Relaxed structures from a DFT study of these cases:
- a 2-atom Ir cluster on bare Si0.5Ge0.5(100), with buckled dimers (p(2×2))
- a single Ir adatom on bare Si0.5Ge0.5(100), with buckled dimers (p(2×2))
- a 3-atom Ir cluster on bare Si0.5Ge0.5(100), with buckled dimers (p(2×2))

They can include metastable forms and reference structures, such as a clean host or a free molecule. Learned potentials proposed many of the starting structures, and made any amorphous part.

A slab (Ge28H16IrSi28, net moment 1 μB), relaxed in r2SCAN+rVV10 with the first 32 atoms held:
73
Lattice="11.0667 0 0 0 11.0667 0 0 0 28" pbc="T T F"
H 3.598 0.842 2.015
H 9.121 0.841 2.006
H 4.704 1.916 2.021
H 10.257 1.954 2.036
H 0.807 3.582 2.037
H 6.372 3.599 2.017
H 1.93 4.685 2.029
H 7.483 4.721 2.046
H 9.133 6.326 2.044
H 3.584 6.371 2
H 4.724 7.488 2.036
H 10.237 7.505 2.044
H 0.831 9.102 2.049
H 6.342 9.119 2.042
H 1.928 10.234 2.017
H 7.467 10.225 2.018
Ge 2.767 0 2.959
Ge 8.3 0 2.959
Si 0 2.767 2.959
Ge 5.533 2.767 2.959
Ge 2.767 5.533 2.959
Si 8.3 5.533 2.959
Si 0 8.3 2.959
Si 5.533 8.3 2.959
Si 1.383 1.383 4.343
Ge 6.917 1.383 4.343
Si 4.15 4.15 4.343
Ge 9.683 4.15 4.343
Si 1.383 6.917 4.343
Si 6.917 6.917 4.343
Ge 4.15 9.683 4.343
Ge 9.683 9.683 4.343
Si 2.72 2.809 5.67
Si 0.041 5.514 5.688
Ge 5.536 5.529 5.735
Si 8.254 8.31 5.678
Si 5.541 11.065 5.701
Ge 0.013 0.035 5.761
Ge 8.34 2.718 5.818
Ge 2.757 8.274 5.754
Ge 4.119 1.4 6.975
Ge 9.64 6.885 6.957
Si 1.379 4.154 7.115
Si 6.951 4.161 7.076
Si 1.408 9.701 7.082
Ge 6.873 9.663 7.139
Ge 4.175 6.926 7.237
Si 9.781 1.382 7.252
Ge 10.994 8.317 8.35
Si 2.787 0.021 8.374
Ge 5.512 2.805 8.398
Si 8.244 5.589 8.383
Si 0.004 2.905 8.576
Ge 2.711 5.512 8.621
Si 5.536 8.334 8.66
Ge 8.217 11.064 8.684
Ir 10.507 0.78 9.628
Si 1.653 1.5 9.798
Ge 9.563 4.246 9.901
Si 7.027 6.966 9.895
Si 9.613 9.471 9.933
Si 4.043 9.745 9.878
Ge 6.886 1.539 10.043
Ge 4.091 4.051 10.027
Ge 1.366 7.069 9.98
Si 6.205 4.919 10.635
Si 4.772 0.729 10.692
Si 10.317 6.338 10.714
Si 0.641 10.26 10.681
Ge 7.854 3.328 11.533
Ge 2.406 8.813 11.487
Ge 3.115 2.303 11.56
Ge 8.627 7.904 11.551

A slab (Ge28H16IrSi28, net moment 1 μB), relaxed in r2SCAN+rVV10 with the first 32 atoms held:
73
Lattice="11.0667 0 0 0 11.0667 0 0 0 28" pbc="T T F"
H 3.598 0.842 2.015
H 9.121 0.841 2.006
H 4.704 1.916 2.021
H 10.257 1.954 2.036
H 0.807 3.582 2.037
H 6.372 3.599 2.017
H 1.93 4.685 2.029
H 7.483 4.721 2.046
H 9.133 6.326 2.044
H 3.584 6.371 2
H 4.724 7.488 2.036
H 10.237 7.505 2.044
H 0.831 9.102 2.049
H 6.342 9.119 2.042
H 1.928 10.234 2.017
H 7.467 10.225 2.018
Ge 2.767 0 2.959
Ge 8.3 0 2.959
Si 0 2.767 2.959
Ge 5.533 2.767 2.959
Ge 2.767 5.533 2.959
Si 8.3 5.533 2.959
Si 0 8.3 2.959
Si 5.533 8.3 2.959
Si 1.383 1.383 4.343
Ge 6.917 1.383 4.343
Si 4.15 4.15 4.343
Ge 9.683 4.15 4.343
Si 1.383 6.917 4.343
Si 6.917 6.917 4.343
Ge 4.15 9.683 4.343
Ge 9.683 9.683 4.343
Si 2.708 2.829 5.658
Si 0.031 5.546 5.706
Ge 5.548 5.51 5.732
Ge 2.773 8.256 5.745
Si 8.26 8.308 5.706
Si 5.554 11.05 5.727
Ge 11.047 0.046 5.759
Ge 8.336 2.727 5.79
Ge 4.137 1.447 6.951
Ge 9.683 6.94 7.039
Si 1.413 9.713 7.016
Si 1.333 4.141 7.097
Si 6.971 4.154 7.085
Si 9.688 1.373 7.242
Ge 4.164 6.869 7.232
Ge 6.908 9.666 7.197
Si 2.732 0.073 8.27
Ge 5.588 2.744 8.428
Si 8.284 5.567 8.406
Ge 0.082 8.354 8.429
Si 11.053 2.8 8.523
Ge 2.718 5.417 8.614
Si 5.54 8.262 8.64
Ge 8.36 11.02 8.72
Si 4.058 9.801 9.645
Si 1.488 1.459 9.76
Ge 9.53 4.091 9.912
Si 7.042 6.923 9.932
Ge 4.123 3.971 10.035
Ge 1.396 6.943 10.002
Si 9.806 9.545 10.031
Ge 6.858 1.41 10.07
Si 10.313 6.185 10.635
Si 6.222 4.858 10.691
Si 0.737 10.578 10.807
Si 4.751 0.587 10.924
Ge 2.98 2.274 11.549
Ge 8.753 7.836 11.493
Ge 7.834 3.219 11.559
Ir 2.859 10.19 11.579
Ge 2.506 7.981 12.082

A slab (Ge28H16IrSi28, net moment 1 μB), relaxed in r2SCAN+rVV10 with the first 32 atoms held:
73
Lattice="11.0667 0 0 0 11.0667 0 0 0 28" pbc="T T F"
H 3.598 0.842 2.015
H 9.121 0.841 2.006
H 4.704 1.916 2.021
H 10.257 1.954 2.036
H 0.807 3.582 2.037
H 6.372 3.599 2.017
H 1.93 4.685 2.029
H 7.483 4.721 2.046
H 9.133 6.326 2.044
H 3.584 6.371 2
H 4.724 7.488 2.036
H 10.237 7.505 2.044
H 0.831 9.102 2.049
H 6.342 9.119 2.042
H 1.928 10.234 2.017
H 7.467 10.225 2.018
Ge 2.767 0 2.959
Ge 8.3 0 2.959
Si 0 2.767 2.959
Ge 5.533 2.767 2.959
Ge 2.767 5.533 2.959
Si 8.3 5.533 2.959
Si 0 8.3 2.959
Si 5.533 8.3 2.959
Si 1.383 1.383 4.343
Ge 6.917 1.383 4.343
Si 4.15 4.15 4.343
Ge 9.683 4.15 4.343
Si 1.383 6.917 4.343
Si 6.917 6.917 4.343
Ge 4.15 9.683 4.343
Ge 9.683 9.683 4.343
Si 2.704 2.835 5.674
Si 0.037 5.541 5.704
Ge 5.553 5.493 5.724
Ge 2.766 8.253 5.728
Si 8.266 8.313 5.685
Si 5.563 11.05 5.699
Ge 11.05 0.048 5.778
Ge 8.335 2.727 5.807
Ge 4.121 1.399 6.929
Ge 9.65 6.914 7.011
Si 1.388 9.664 7.023
Si 6.926 4.121 7.111
Si 1.357 4.19 7.135
Ge 6.941 9.699 7.147
Ge 4.188 6.89 7.184
Si 9.71 1.402 7.28
Si 2.817 11.009 8.244
Ge 5.464 2.744 8.439
Si 8.286 5.52 8.39
Ge 11.029 8.368 8.432
Si 5.621 8.251 8.528
Si 0.047 2.827 8.573
Ge 2.717 5.564 8.634
Ge 8.29 0.025 8.722
Si 1.448 1.245 9.613
Si 4.118 9.621 9.667
Ge 9.584 4.155 9.94
Si 7.074 6.941 9.866
Ge 4.073 4.07 10.023
Si 9.667 9.57 10.014
Ge 6.772 1.478 10.1
Ge 1.376 7.094 10.072
Si 6.214 4.918 10.613
Si 10.314 6.29 10.721
Si 0.52 10.621 10.836
Si 4.7 0.436 10.874
Ge 2.491 8.99 11.35
Ge 7.792 3.304 11.54
Ge 8.656 7.885 11.511
Ir 2.534 0.653 11.634
Ge 2.957 2.885 12.023

A slab (Ge28H16IrSi28), relaxed in r2SCAN+rVV10 with the first 32 atoms held:
73
Lattice="11.0667 0 0 0 11.0667 0 0 0 28" pbc="T T F"
H 3.598 0.842 2.015
H 9.121 0.841 2.006
H 4.704 1.916 2.021
H 10.257 1.954 2.036
H 0.807 3.582 2.037
H 6.372 3.599 2.017
H 1.93 4.685 2.029
H 7.483 4.721 2.046
H 9.133 6.326 2.044
H 3.584 6.371 2
H 4.724 7.488 2.036
H 10.237 7.505 2.044
H 0.831 9.102 2.049
H 6.342 9.119 2.042
H 1.928 10.234 2.017
H 7.467 10.225 2.018
Ge 2.767 0 2.959
Ge 8.3 0 2.959
Si 0 2.767 2.959
Ge 5.533 2.767 2.959
Ge 2.767 5.533 2.959
Si 8.3 5.533 2.959
Si 0 8.3 2.959
Si 5.533 8.3 2.959
Si 1.383 1.383 4.343
Ge 6.917 1.383 4.343
Si 4.15 4.15 4.343
Ge 9.683 4.15 4.343
Si 1.383 6.917 4.343
Si 6.917 6.917 4.343
Ge 4.15 9.683 4.343
Ge 9.683 9.683 4.343
Si 5.536 0.003 5.693
Si 2.716 2.813 5.673
Si 0.041 5.514 5.684
Ge 5.543 5.522 5.733
Si 8.261 8.305 5.68
Ge 0.012 0.031 5.766
Ge 8.363 2.712 5.833
Ge 2.759 8.272 5.759
Ge 4.116 1.4 6.975
Ge 9.643 6.878 6.966
Si 1.355 4.148 7.114
Si 6.949 4.149 7.078
Ge 6.852 9.65 7.115
Si 1.402 9.694 7.085
Ge 4.176 6.91 7.239
Si 9.771 1.344 7.285
Si 2.783 0.022 8.367
Ge 5.505 2.8 8.405
Si 8.255 5.566 8.382
Ge 10.991 8.317 8.367
Ge 2.705 5.499 8.642
Si 0.063 2.873 8.653
Si 5.536 8.324 8.672
Ge 8.178 11.044 8.668
Ir 10.438 0.726 9.662
Si 1.655 1.494 9.823
Ge 9.59 4.255 9.917
Si 7.05 6.957 9.899
Si 9.594 9.491 9.911
Si 4.05 9.761 9.876
Ge 6.891 1.544 10.041
Ge 1.376 7.082 10.002
Ge 4.097 4.043 10.056
Si 4.784 0.74 10.716
Si 6.231 4.901 10.656
Si 10.319 6.36 10.727
Si 0.754 10.354 10.653
Ge 2.417 8.83 11.507
Ge 3.126 2.273 11.613
Ge 7.886 3.311 11.554
Ge 8.661 7.925 11.556

A slab (Ge28H16IrSi28), relaxed in PBEsol with the first 32 atoms held:
73
Lattice="11.0667 0 0 0 11.0667 0 0 0 28" pbc="T T F"
H 3.598 0.842 2.015
H 9.121 0.841 2.006
H 4.704 1.916 2.021
H 10.257 1.954 2.036
H 0.807 3.582 2.037
H 6.372 3.599 2.017
H 1.93 4.685 2.029
H 7.483 4.721 2.046
H 9.133 6.326 2.044
H 3.584 6.371 2
H 4.724 7.488 2.036
H 10.237 7.505 2.044
H 0.831 9.102 2.049
H 6.342 9.119 2.042
H 1.928 10.234 2.017
H 7.467 10.225 2.018
Ge 2.767 0 2.959
Ge 8.3 0 2.959
Si 0 2.767 2.959
Ge 5.533 2.767 2.959
Ge 2.767 5.533 2.959
Si 8.3 5.533 2.959
Si 0 8.3 2.959
Si 5.533 8.3 2.959
Si 1.383 1.383 4.343
Ge 6.917 1.383 4.343
Si 4.15 4.15 4.343
Ge 9.683 4.15 4.343
Si 1.383 6.917 4.343
Si 6.917 6.917 4.343
Ge 4.15 9.683 4.343
Ge 9.683 9.683 4.343
Si 5.53 0.005 5.69
Si 2.712 2.819 5.665
Si 0.04 5.519 5.679
Ge 5.548 5.514 5.74
Si 8.261 8.307 5.674
Ge 0.017 0.022 5.768
Ge 8.365 2.71 5.846
Ge 2.756 8.271 5.773
Ge 4.084 1.382 6.969
Ge 9.611 6.853 6.961
Si 6.924 4.12 7.103
Si 1.355 4.154 7.098
Si 1.373 9.667 7.117
Ge 6.85 9.651 7.102
Ge 4.186 6.909 7.245
Si 9.779 1.339 7.272
Si 2.76 0.009 8.386
Ge 5.468 2.763 8.432
Si 8.232 5.55 8.4
Ge 10.944 8.282 8.408
Ge 2.71 5.493 8.635
Si 0.086 2.908 8.652
Si 5.554 8.329 8.664
Ge 8.156 11.041 8.671
Ir 10.417 0.771 9.546
Si 1.666 1.539 9.833
Ge 9.635 4.307 9.911
Si 7.077 6.992 9.908
Si 9.569 9.513 9.941
Si 4.095 9.793 9.852
Ge 1.448 7.107 10.033
Ge 6.943 1.575 10.079
Ge 4.086 4.04 10.08
Si 0.792 10.36 10.453
Si 6.254 4.91 10.598
Si 4.802 0.795 10.682
Si 10.353 6.442 10.687
Ge 2.434 8.927 11.487
Ge 7.927 3.374 11.556
Ge 8.668 7.938 11.608
Ge 3.127 2.272 11.663

A slab (Ge28H16IrSi28), relaxed in rev-vdW-DF2 with the first 32 atoms held:
73
Lattice="11.0667 0 0 0 11.0667 0 0 0 28" pbc="T T F"
H 3.598 0.842 2.015
H 9.121 0.841 2.006
H 4.704 1.916 2.021
H 10.257 1.954 2.036
H 0.807 3.582 2.037
H 6.372 3.599 2.017
H 1.93 4.685 2.029
H 7.483 4.721 2.046
H 9.133 6.326 2.044
H 3.584 6.371 2
H 4.724 7.488 2.036
H 10.237 7.505 2.044
H 0.831 9.102 2.049
H 6.342 9.119 2.042
H 1.928 10.234 2.017
H 7.467 10.225 2.018
Ge 2.767 0 2.959
Ge 8.3 0 2.959
Si 0 2.767 2.959
Ge 5.533 2.767 2.959
Ge 2.767 5.533 2.959
Si 8.3 5.533 2.959
Si 0 8.3 2.959
Si 5.533 8.3 2.959
Si 1.383 1.383 4.343
Ge 6.917 1.383 4.343
Si 4.15 4.15 4.343
Ge 9.683 4.15 4.343
Si 1.383 6.917 4.343
Si 6.917 6.917 4.343
Ge 4.15 9.683 4.343
Ge 9.683 9.683 4.343
Si 5.538 0.002 5.711
Si 2.719 2.812 5.687
Si 0.051 5.51 5.697
Si 8.267 8.295 5.698
Ge 0.012 0.033 5.795
Ge 5.549 5.513 5.756
Ge 2.749 8.274 5.788
Ge 8.361 2.714 5.866
Ge 4.11 1.39 7.017
Ge 9.643 6.857 7.005
Si 1.358 4.144 7.137
Si 6.936 4.138 7.143
Ge 6.852 9.641 7.144
Si 1.384 9.688 7.144
Si 9.776 1.352 7.329
Ge 4.182 6.91 7.278
Si 2.768 0.015 8.421
Si 8.246 5.56 8.445
Ge 5.486 2.79 8.506
Ge 10.967 8.309 8.453
Si 0.076 2.868 8.696
Ge 2.702 5.497 8.695
Si 5.541 8.326 8.725
Ge 8.184 11.054 8.715
Ir 10.48 0.693 9.749
Si 1.678 1.509 9.889
Si 4.073 9.789 9.926
Ge 9.618 4.269 9.98
Si 7.056 6.968 9.964
Si 9.571 9.488 10.006
Ge 1.423 7.109 10.116
Ge 6.952 1.564 10.162
Ge 4.069 4.051 10.182
Si 6.238 4.91 10.745
Si 4.816 0.766 10.798
Si 10.341 6.392 10.813
Si 0.772 10.332 10.805
Ge 7.942 3.345 11.704
Ge 8.635 7.936 11.699
Ge 2.512 8.846 11.664
Ge 3.096 2.251 11.769

A slab (Ge28H16Ir2Si28), relaxed in r2SCAN+rVV10 with the first 32 atoms held:
74
Lattice="11.0667 0 0 0 11.0667 0 0 0 28" pbc="T T F"
H 3.598 0.842 2.015
H 9.121 0.841 2.006
H 4.704 1.916 2.021
H 10.257 1.954 2.036
H 0.807 3.582 2.037
H 6.372 3.599 2.017
H 1.93 4.685 2.029
H 7.483 4.721 2.046
H 9.133 6.326 2.044
H 3.584 6.371 2
H 4.724 7.488 2.036
H 10.237 7.505 2.044
H 0.831 9.102 2.049
H 6.342 9.119 2.042
H 1.928 10.234 2.017
H 7.467 10.225 2.018
Ge 2.767 0 2.959
Ge 8.3 0 2.959
Si 0 2.767 2.959
Ge 5.533 2.767 2.959
Ge 2.767 5.533 2.959
Si 8.3 5.533 2.959
Si 0 8.3 2.959
Si 5.533 8.3 2.959
Si 1.383 1.383 4.343
Ge 6.917 1.383 4.343
Si 4.15 4.15 4.343
Ge 9.683 4.15 4.343
Si 1.383 6.917 4.343
Si 6.917 6.917 4.343
Ge 4.15 9.683 4.343
Ge 9.683 9.683 4.343
Si 2.721 2.825 5.642
Ge 11.035 0.049 5.735
Ge 5.572 5.483 5.721
Si 0.025 5.556 5.739
Ge 2.783 8.237 5.737
Si 8.291 8.284 5.7
Si 5.588 11.026 5.726
Ge 8.303 2.753 5.822
Ge 4.179 1.456 6.926
Si 1.371 9.678 6.978
Si 1.367 4.135 7.091
Ge 9.65 6.932 7.118
Si 9.672 1.355 7.223
Si 6.951 4.189 7.179
Ge 4.175 6.815 7.195
Ge 7.005 9.667 7.184
Si 2.54 0.246 8.128
Ge 5.62 2.66 8.485
Si 10.944 2.894 8.452
Ge 0.125 8.32 8.476
Si 5.397 8.421 8.464
Ge 2.82 5.316 8.633
Si 8.151 5.694 8.575
Ge 8.496 10.952 8.771
Si 3.878 9.902 9.334
Si 1.268 1.496 9.645
Ge 9.505 4.173 9.926
Ge 1.507 6.874 9.961
Ge 6.949 1.301 10.072
Ge 4.285 3.943 10.179
Si 10.003 9.531 10.189
Si 7.133 6.94 10.497
Si 10.482 6.159 10.757
Ir 5.385 8.477 10.76
Si 6.475 4.71 10.922
Si 1.015 10.603 10.918
Ge 3.245 1.741 10.987
Si 5.723 10.677 11.352
Ge 3.151 7.927 11.542
Ir 3.313 10.384 11.462
Ge 8.02 2.988 11.609
Ge 9.075 7.802 11.758

A slab (Ge28H16Ir2Si28), relaxed in r2SCAN+rVV10 with the first 32 atoms held:
74
Lattice="11.0667 0 0 0 11.0667 0 0 0 28" pbc="T T F"
H 3.598 0.842 2.015
H 9.121 0.841 2.006
H 4.704 1.916 2.021
H 10.257 1.954 2.036
H 0.807 3.582 2.037
H 6.372 3.599 2.017
H 1.93 4.685 2.029
H 7.483 4.721 2.046
H 9.133 6.326 2.044
H 3.584 6.371 2
H 4.724 7.488 2.036
H 10.237 7.505 2.044
H 0.831 9.102 2.049
H 6.342 9.119 2.042
H 1.928 10.234 2.017
H 7.467 10.225 2.018
Ge 2.767 0 2.959
Ge 8.3 0 2.959
Si 0 2.767 2.959
Ge 5.533 2.767 2.959
Ge 2.767 5.533 2.959
Si 8.3 5.533 2.959
Si 0 8.3 2.959
Si 5.533 8.3 2.959
Si 1.383 1.383 4.343
Ge 6.917 1.383 4.343
Si 4.15 4.15 4.343
Ge 9.683 4.15 4.343
Si 1.383 6.917 4.343
Si 6.917 6.917 4.343
Ge 4.15 9.683 4.343
Ge 9.683 9.683 4.343
Si 2.706 2.837 5.646
Si 0.043 5.535 5.724
Ge 5.556 5.502 5.747
Ge 2.745 8.253 5.728
Si 8.252 8.325 5.688
Si 5.551 11.049 5.721
Ge 0.032 0.016 5.766
Ge 8.325 2.747 5.781
Ge 4.142 1.47 6.941
Ge 9.654 6.944 7.024
Si 1.341 4.111 7.129
Si 6.979 4.158 7.139
Si 1.446 9.677 7.09
Si 9.742 1.408 7.163
Ge 4.129 6.881 7.199
Ge 6.907 9.669 7.178
Si 2.743 0.131 8.294
Si 8.32 5.573 8.435
Ge 5.61 2.691 8.481
Ge 0.036 8.328 8.51
Si 11.023 2.792 8.562
Ge 2.779 5.366 8.608
Si 5.537 8.222 8.564
Ge 8.432 11.061 8.574
Si 1.351 1.31 9.779
Si 6.827 6.75 9.872
Ge 9.614 4.231 9.951
Ge 1.293 6.781 9.962
Ge 7.049 1.433 10.058
Ge 4.009 3.764 10.086
Si 9.509 9.491 10.064
Si 4.074 10.927 10.192
Si 0.616 10.278 10.505
Si 6.138 4.628 10.649
Ir 5.031 8.939 10.723
Ge 2.596 8.697 10.842
Ir 7.778 8.431 11.161
Si 6.644 10.463 11.302
Ge 3.108 1.829 11.486
Si 0.097 5.346 11.549
Ge 7.932 3.235 11.567
Ge 9.415 6.911 11.62

A slab (Ge28H16Ir2Si28), relaxed in PBEsol with the first 32 atoms held:
74
Lattice="11.0667 0 0 0 11.0667 0 0 0 28" pbc="T T F"
H 3.598 0.842 2.015
H 9.121 0.841 2.006
H 4.704 1.916 2.021
H 10.257 1.954 2.036
H 0.807 3.582 2.037
H 6.372 3.599 2.017
H 1.93 4.685 2.029
H 7.483 4.721 2.046
H 9.133 6.326 2.044
H 3.584 6.371 2
H 4.724 7.488 2.036
H 10.237 7.505 2.044
H 0.831 9.102 2.049
H 6.342 9.119 2.042
H 1.928 10.234 2.017
H 7.467 10.225 2.018
Ge 2.767 0 2.959
Ge 8.3 0 2.959
Si 0 2.767 2.959
Ge 5.533 2.767 2.959
Ge 2.767 5.533 2.959
Si 8.3 5.533 2.959
Si 0 8.3 2.959
Si 5.533 8.3 2.959
Si 1.383 1.383 4.343
Ge 6.917 1.383 4.343
Si 4.15 4.15 4.343
Ge 9.683 4.15 4.343
Si 1.383 6.917 4.343
Si 6.917 6.917 4.343
Ge 4.15 9.683 4.343
Ge 9.683 9.683 4.343
Si 2.696 2.843 5.64
Si 0.036 5.538 5.723
Ge 5.561 5.494 5.743
Ge 2.742 8.254 5.728
Si 8.252 8.324 5.682
Si 5.551 11.052 5.718
Ge 0.041 0.011 5.782
Ge 8.327 2.747 5.792
Ge 4.127 1.465 6.934
Ge 9.643 6.941 7.03
Si 1.329 4.109 7.119
Si 1.466 9.678 7.117
Si 9.737 1.4 7.177
Si 6.98 4.165 7.154
Ge 4.12 6.862 7.186
Ge 6.917 9.677 7.167
Si 2.781 0.114 8.346
Ge 5.591 2.695 8.478
Si 8.282 5.604 8.463
Si 5.526 8.23 8.51
Ge 0.035 8.317 8.517
Si 11.02 2.796 8.557
Ge 2.766 5.353 8.606
Ge 8.426 11.051 8.602
Si 1.366 1.327 9.774
Si 6.759 6.773 9.912
Ge 9.585 4.221 9.953
Ge 1.287 6.766 9.985
Ge 6.997 1.409 10.088
Ge 3.974 3.746 10.1
Si 9.527 9.476 10.082
Si 4.256 10.985 10.195
Si 0.662 10.266 10.454
Si 6.129 4.597 10.603
Ge 2.662 8.699 10.729
Ir 5.091 8.904 10.682
Ir 7.824 8.383 11.18
Si 6.702 10.41 11.351
Ge 3.115 1.804 11.499
Ge 7.906 3.231 11.592
Si 0.125 5.262 11.553
Ge 9.44 6.822 11.626

A slab (Ge28H16Ir2Si28), relaxed in rev-vdW-DF2 with the first 32 atoms held:
74
Lattice="11.0667 0 0 0 11.0667 0 0 0 28" pbc="T T F"
H 3.598 0.842 2.015
H 9.121 0.841 2.006
H 4.704 1.916 2.021
H 10.257 1.954 2.036
H 0.807 3.582 2.037
H 6.372 3.599 2.017
H 1.93 4.685 2.029
H 7.483 4.721 2.046
H 9.133 6.326 2.044
H 3.584 6.371 2
H 4.724 7.488 2.036
H 10.237 7.505 2.044
H 0.831 9.102 2.049
H 6.342 9.119 2.042
H 1.928 10.234 2.017
H 7.467 10.225 2.018
Ge 2.767 0 2.959
Ge 8.3 0 2.959
Si 0 2.767 2.959
Ge 5.533 2.767 2.959
Ge 2.767 5.533 2.959
Si 8.3 5.533 2.959
Si 0 8.3 2.959
Si 5.533 8.3 2.959
Si 1.383 1.383 4.343
Ge 6.917 1.383 4.343
Si 4.15 4.15 4.343
Ge 9.683 4.15 4.343
Si 1.383 6.917 4.343
Si 6.917 6.917 4.343
Ge 4.15 9.683 4.343
Ge 9.683 9.683 4.343
Si 2.695 2.844 5.65
Si 0.043 5.536 5.737
Si 8.245 8.32 5.706
Si 5.548 11.054 5.742
Ge 0.049 0.009 5.811
Ge 8.33 2.743 5.816
Ge 5.561 5.498 5.766
Ge 2.737 8.257 5.753
Ge 4.124 1.477 6.97
Si 1.325 4.1 7.145
Ge 9.652 6.94 7.061
Si 9.734 1.389 7.218
Si 6.991 4.171 7.188
Ge 4.121 6.874 7.234
Si 1.484 9.686 7.176
Ge 6.899 9.668 7.216
Si 2.821 0.116 8.418
Ge 5.586 2.726 8.533
Si 8.319 5.58 8.511
Si 11.028 2.775 8.602
Ge 2.755 5.352 8.649
Si 5.519 8.224 8.609
Ge 0.037 8.322 8.579
Ge 8.405 11.054 8.661
Si 1.374 1.314 9.844
Si 6.8 6.761 9.943
Ge 9.588 4.178 10.037
Ge 1.275 6.747 10.07
Si 9.519 9.48 10.147
Ge 6.945 1.367 10.176
Ge 3.96 3.767 10.19
Si 4.318 11.03 10.283
Si 0.637 10.291 10.607
Si 6.114 4.636 10.736
Ir 5.072 8.915 10.804
Ge 2.637 8.695 10.864
Ir 7.85 8.349 11.281
Si 6.717 10.374 11.541
Ge 3.092 1.819 11.626
Ge 7.887 3.198 11.716
Si 0.167 5.197 11.658
Ge 9.47 6.778 11.784

A slab (Ge28H16Ir3Si28, net moment 1 μB), relaxed in r2SCAN+rVV10 with the first 32 atoms held:
75
Lattice="11.0667 0 0 0 11.0667 0 0 0 28" pbc="T T F"
H 3.598 0.842 2.015
H 9.121 0.841 2.006
H 4.704 1.916 2.021
H 10.257 1.954 2.036
H 0.807 3.582 2.037
H 6.372 3.599 2.017
H 1.93 4.685 2.029
H 7.483 4.721 2.046
H 9.133 6.326 2.044
H 3.584 6.371 2
H 4.724 7.488 2.036
H 10.237 7.505 2.044
H 0.831 9.102 2.049
H 6.342 9.119 2.042
H 1.928 10.234 2.017
H 7.467 10.225 2.018
Ge 2.767 0 2.959
Ge 8.3 0 2.959
Si 0 2.767 2.959
Ge 5.533 2.767 2.959
Ge 2.767 5.533 2.959
Si 8.3 5.533 2.959
Si 0 8.3 2.959
Si 5.533 8.3 2.959
Si 1.383 1.383 4.343
Ge 6.917 1.383 4.343
Si 4.15 4.15 4.343
Ge 9.683 4.15 4.343
Si 1.383 6.917 4.343
Si 6.917 6.917 4.343
Ge 4.15 9.683 4.343
Ge 9.683 9.683 4.343
Si 5.516 0.008 5.704
Si 2.723 2.797 5.701
Si 0.043 5.519 5.718
Ge 5.543 5.511 5.716
Ge 2.753 8.277 5.736
Si 8.268 8.295 5.658
Ge 0.013 0.047 5.778
Ge 8.338 2.745 5.81
Ge 9.614 6.871 6.996
Ge 4.083 1.363 7.058
Si 6.898 4.133 7.102
Si 1.414 9.691 7.08
Ge 6.951 9.725 7.071
Si 9.752 1.422 7.247
Si 1.386 4.154 7.151
Ge 4.15 6.888 7.202
Ge 11.019 8.313 8.337
Si 8.228 5.535 8.414
Si 5.62 8.294 8.427
Ge 5.526 2.733 8.464
Si 2.778 10.969 8.498
Ge 8.315 0.042 8.586
Si 0.07 2.816 8.61
Ge 2.753 5.486 8.691
Si 1.544 1.418 9.909
Ge 9.543 4.152 9.93
Si 9.664 9.614 9.855
Ge 6.835 1.403 10.019
Ge 1.255 7.003 9.985
Ge 4.167 4.037 10.154
Si 7.093 6.656 10.203
Si 3.92 9.834 10.267
Si 0.61 10.482 10.543
Ir 5.868 8.584 10.59
Si 10.185 6.3 10.775
Si 6.367 4.549 10.879
Ge 3.633 1.861 11.178
Ir 8.633 8.144 11.287
Ir 5.317 0.146 11.403
Ge 8.007 2.952 11.592
Ge 2.021 8.788 11.559
Si 7.249 9.994 11.83
Ge 10.66 8.053 12.569

A slab (Ge28H16Ir3Si28, net moment 1 μB), relaxed in r2SCAN+rVV10 with the first 32 atoms held:
75
Lattice="11.0667 0 0 0 11.0667 0 0 0 28" pbc="T T F"
H 3.598 0.842 2.015
H 9.121 0.841 2.006
H 4.704 1.916 2.021
H 10.257 1.954 2.036
H 0.807 3.582 2.037
H 6.372 3.599 2.017
H 1.93 4.685 2.029
H 7.483 4.721 2.046
H 9.133 6.326 2.044
H 3.584 6.371 2
H 4.724 7.488 2.036
H 10.237 7.505 2.044
H 0.831 9.102 2.049
H 6.342 9.119 2.042
H 1.928 10.234 2.017
H 7.467 10.225 2.018
Ge 2.767 0 2.959
Ge 8.3 0 2.959
Si 0 2.767 2.959
Ge 5.533 2.767 2.959
Ge 2.767 5.533 2.959
Si 8.3 5.533 2.959
Si 0 8.3 2.959
Si 5.533 8.3 2.959
Si 1.383 1.383 4.343
Ge 6.917 1.383 4.343
Si 4.15 4.15 4.343
Ge 9.683 4.15 4.343
Si 1.383 6.917 4.343
Si 6.917 6.917 4.343
Ge 4.15 9.683 4.343
Ge 9.683 9.683 4.343
Si 2.717 2.841 5.642
Si 0.1 5.499 5.695
Ge 5.515 5.545 5.746
Si 8.235 8.312 5.687
Si 5.535 11.061 5.726
Ge 8.335 2.719 5.75
Ge 2.709 8.294 5.766
Ge 0.053 11.063 5.786
Ge 9.723 6.921 6.919
Ge 4.1 1.458 6.968
Si 6.968 4.141 7.037
Si 9.723 1.368 7.148
Si 1.432 4.137 7.16
Ge 4.087 6.926 7.233
Ge 6.834 9.636 7.171
Si 1.405 9.673 7.226
Si 8.472 5.426 8.243
Si 2.753 0.165 8.435
Ge 5.496 2.86 8.42
Si 0.031 2.733 8.461
Ge 10.94 8.296 8.544
Ge 8.368 11.013 8.528
Ge 2.763 5.486 8.729
Si 5.468 8.262 8.674
Si 6.986 6.699 9.411
Ge 9.729 4.109 9.818
Ge 6.832 1.304 9.91
Si 1.308 1.36 9.861
Ge 1.119 6.803 10.07
Si 9.342 9.415 10.059
Si 4.346 0.321 10.235
Ge 4.487 4.294 10.177
Ge 2.217 8.872 10.799
Ir 4.62 9.098 10.758
Si 0.364 10.431 10.776
Ge 7.712 3.345 10.983
Ge 3.234 2.285 11.113
Ir 7.487 8.272 11.073
Ir 6.504 5.424 11.286
Si 6.457 10.413 11.315
Si 10.955 5.299 11.58
Ge 8.834 6.399 11.637
Si 5.089 7.102 11.606
